Crystal record: W11Ru (Immm)

This crystal was built from Nb11Ru (Immm; itself a constructed crystal) by replacing Nb by W.

We optimised the atoms and lattice with plane-wave r2SCAN in VASP, keeping the symmetry. For comparison we relaxed it with the machine-learned potential PET-OMAD-S and SOGGA (VASP).

Computing times, on virtual CPUs of a shared Intel Xeon server
Method | k-points | One run
r2SCAN (VASP) | 7×7×7 | not given
r2SCAN (GPAW) | 7×7×7 | 16 min on 8 CPUs
SOGGA (VASP) | 7×7×7 | not given
PET-OMAD-S | n/a | under 1 s on 1 CPU
One run is the wall time to compute the 12-atom cell from scratch, at fixed geometry with those k-points, plus any analysis of its bands, orbitals and charges, which differs between methods.

SOGGA is a GGA for solids, which keeps the gradient expansion to second order. The density of states is a broadened average over interpolated bands, and can be 20% or more from the value at the Fermi level itself.

The crystal is orthorhombic (Immm). Its primitive cell in fractional coordinates:
a, b, c = 4.469, 6.335, 7.739 Å; α, β, γ = 114.16°, 106.78°, 90°
W 0 0 0
W 0.5 0.7531 0
W 0.5 0.2469 0
W 0.664 0.664 0.3281
W 0.336 0.336 0.6719
W 0.3327 0.8327 0.6655
W 0.6673 0.1673 0.3345
W 0.8327 0.0813 0.6654
W 0.1673 0.9187 0.3346
W 0.8327 0.5841 0.6654
W 0.1673 0.4159 0.3346
Ru 0 0.5 0

Property | r2SCAN | PET-OMAD-S | SOGGA
Formation energy (eV/atom) | 0.065 | 0.050 | 0.064
Volume per atom (Å³) | 15.80 | 15.55 | 15.46
Bulk modulus (GPa) | n/a | 297 | n/a
Density of states within 0.4 eV of E_F (states/eV per atom) | 0.63 | n/a | 0.66

It has no band gap in r2SCAN, and the states at the Fermi level are mainly W d and Ru d. The tight-binding model GFN1-xTB disagrees on the volume per atom, giving 16.94 Å³.

At 0 K, PET-OMAD-S finds no imaginary vibration in a supercell of 48 atoms. In r2SCAN it is unstable against its elements.